Relaxed structures: Fm-3m ErAs(100) on Fm-3m TaN(100)

5 cells of ErAs(100) on 8 of TaN(100), with [031] along [001]; the film is strained by −3.3% and −3.3% in the plane and +0.9% along its normal. The learned potential PET-MAD placed the film on the substrate, for up to three pairs of terminations. DFT then relaxed up to 6 Å on each side of the interface, with the rest of the substrate held and the rest of the film rigid, and the same atoms of each slab alone.

The interface (25 As, 25 Er, 48 N and 48 Ta atoms), relaxed in r2SCAN+rVV10:
146
Lattice="6.2063 6.2063 0 -6.2063 6.2063 0 0 0 40.32" pbc="T T F"
N -0.277 3.003 7.247
N 2.826 3.003 7.247
N -3.381 6.106 7.247
N -0.277 6.106 7.247
N 2.826 6.106 7.247
N 5.929 6.106 7.247
N -0.277 9.209 7.247
N 2.826 9.209 7.247
Ta 1.272 1.448 7.608
Ta -1.831 4.551 7.608
Ta 1.272 4.551 7.608
Ta 4.376 4.551 7.608
Ta -1.831 7.654 7.608
Ta 1.272 7.654 7.608
Ta 4.376 7.654 7.608
Ta 1.272 10.757 7.608
Ta -0.238 3.025 9.534
Ta 2.865 3.025 9.534
Ta -3.341 6.128 9.534
Ta -0.238 6.128 9.534
Ta 2.865 6.128 9.534
Ta 5.969 6.128 9.534
Ta -0.238 9.231 9.534
Ta 2.865 9.231 9.534
N 1.314 1.476 9.785
N -1.789 4.58 9.785
N 1.314 4.58 9.785
N 4.418 4.579 9.785
N -1.789 7.683 9.785
N 1.314 7.683 9.785
N 4.418 7.683 9.785
N 1.314 10.786 9.785
N -0.301 3.011 11.788
N 2.802 3.011 11.788
N -3.404 6.114 11.788
N -0.301 6.114 11.788
N 2.802 6.114 11.788
N 5.905 6.114 11.788
N -0.301 9.217 11.788
N 2.802 9.217 11.788
Ta 1.259 1.462 12
Ta -1.844 4.565 12
Ta 1.259 4.565 12
Ta 4.362 4.565 12
Ta -1.844 7.668 12
Ta 1.259 7.668 12
Ta 4.362 7.668 12
Ta 1.259 10.771 12
Ta 2.972 3.091 13.987
Ta -0.058 3.229 13.979
Ta -0.093 6.171 13.99
Ta -3.167 6.33 13.966
Ta 3.027 6.269 13.992
Ta 3.007 9.19 14.027
Ta -0.097 9.407 13.997
Ta -0.108 12.298 14.039
N 1.371 1.557 14.146
N -4.629 4.653 14.131
N -1.727 4.665 14.131
N -1.535 1.545 14.16
N -1.593 7.818 14.223
N 1.375 7.757 14.244
N 4.467 4.646 14.31
N 1.504 4.702 14.333
N -0.018 3.07 16.239
N -0.183 6.117 16.231
N -3.094 6.208 16.163
N 5.895 6.198 16.25
N 2.781 9.272 16.185
Ta 1.371 1.386 16.327
N 2.905 3.018 16.275
Ta -1.712 4.496 16.308
N 2.989 6.259 16.279
Ta 4.488 7.862 16.326
N -0.127 9.37 16.25
Ta 1.379 10.971 16.3
Ta -1.661 7.813 16.422
Ta 1.335 7.667 16.489
Ta 4.412 4.603 16.598
Ta 1.473 4.67 16.588
Ta -2.995 3.167 18.322
Ta -3.43 6.123 18.293
Ta -0.184 3.233 18.436
N -1.657 4.861 18.396
N 1.445 10.668 18.422
Ta -0.095 12.225 18.434
N 1.327 1.536 18.465
Ta -0.148 6.419 18.475
N -1.896 7.734 18.534
N 4.62 7.7 18.474
Ta -0.087 9.12 18.482
Ta 2.876 3.12 18.569
Ta 3.019 6.192 18.597
N 1.652 7.824 18.636
N 1.339 4.81 18.872
N -1.654 10.699 18.86
As -1.488 3.873 21.074
As -5.127 5.326 21.135
As -0.204 7.697 21.073
Er 1.051 5.114 21.235
Er -1.429 10.293 21.237
As 2.369 2.711 21.256
As 3.457 6.49 21.28
Er -0.199 1.499 21.394
Er -2.611 6.462 21.432
Er 2.204 8.932 21.375
As -0.2 1.501 24.15
As 1.025 5.222 24.114
As 2.277 8.953 24.137
As -1.428 10.189 24.118
Er 2.296 2.762 24.171
Er -1.437 3.97 24.174
Er -5.174 5.228 24.173
Er 3.51 6.448 24.173
As -2.677 6.458 24.157
Er -0.196 7.708 24.167
Er -0.199 1.5 27.023
As 2.284 2.742 27.023
As -1.44 3.983 27.023
As -5.164 5.224 27.023
Er 1.042 5.224 27.023
Er -2.681 6.465 27.023
As 3.525 6.465 27.023
As -0.199 7.707 27.023
Er 2.283 8.948 27.023
Er -1.44 10.189 27.023
As -0.202 1.504 29.931
As 1.039 5.228 29.931
As -2.684 6.469 29.931
As 2.281 8.951 29.931
As -1.443 10.193 29.931
Er 2.282 2.744 29.964
Er -1.442 3.985 29.964
Er -5.165 5.227 29.964
Er 3.524 6.468 29.964
Er -0.2 7.709 29.964
Er -0.202 1.505 32.785
Er 1.04 5.228 32.785
Er -2.684 6.47 32.785
Er 2.281 8.952 32.785
Er -1.443 10.194 32.785
As 2.282 2.746 32.958
As -1.442 3.987 32.958
As -5.166 5.228 32.958
As 3.523 6.47 32.958
As -0.201 7.711 32.958

The strained slab of Fm-3m ErAs(100) alone (25 As and 25 Er atoms), relaxed in r2SCAN+rVV10:
50
Lattice="6.2063 6.2063 0 -6.2063 6.2063 0 0 0 25.6" pbc="T T F"
As 2.242 2.707 6.948
As -1.482 3.948 6.948
As 3.483 6.43 6.948
As -0.24 7.672 6.948
As 1.001 11.396 6.948
Er -0.24 1.465 7.126
Er 1.001 5.189 7.126
Er -2.723 6.431 7.126
Er 2.242 8.913 7.126
Er -1.482 10.154 7.126
As -0.24 1.465 9.932
Er 2.242 2.706 9.9
Er -1.482 3.948 9.899
As 1.001 5.189 9.932
As -2.723 6.43 9.932
Er 3.484 6.43 9.9
Er -0.24 7.671 9.9
As 2.242 8.913 9.932
As -1.481 10.154 9.932
Er 1.001 11.395 9.899
Er -0.24 1.465 12.802
As 2.242 2.706 12.802
As -1.481 3.948 12.802
Er 1.001 5.189 12.802
Er -2.723 6.43 12.802
As 3.484 6.43 12.802
As -0.24 7.671 12.802
Er 2.242 8.913 12.802
Er -1.481 10.154 12.802
As 1.001 11.395 12.802
As -0.243 1.468 15.71
Er 2.241 2.709 15.743
Er -1.483 3.95 15.743
As 0.998 5.192 15.71
As -2.725 6.433 15.71
Er 3.482 6.433 15.743
Er -0.241 7.674 15.743
As 2.24 8.916 15.71
As -1.484 10.157 15.71
Er 1 11.398 15.743
Er -0.243 1.469 18.564
Er 0.999 5.193 18.564
Er -2.725 6.434 18.564
Er 2.24 8.917 18.564
Er -1.484 10.158 18.564
As 2.241 2.711 18.737
As -1.483 3.952 18.737
As 3.482 6.434 18.737
As -0.242 7.676 18.737
As 0.999 11.399 18.737
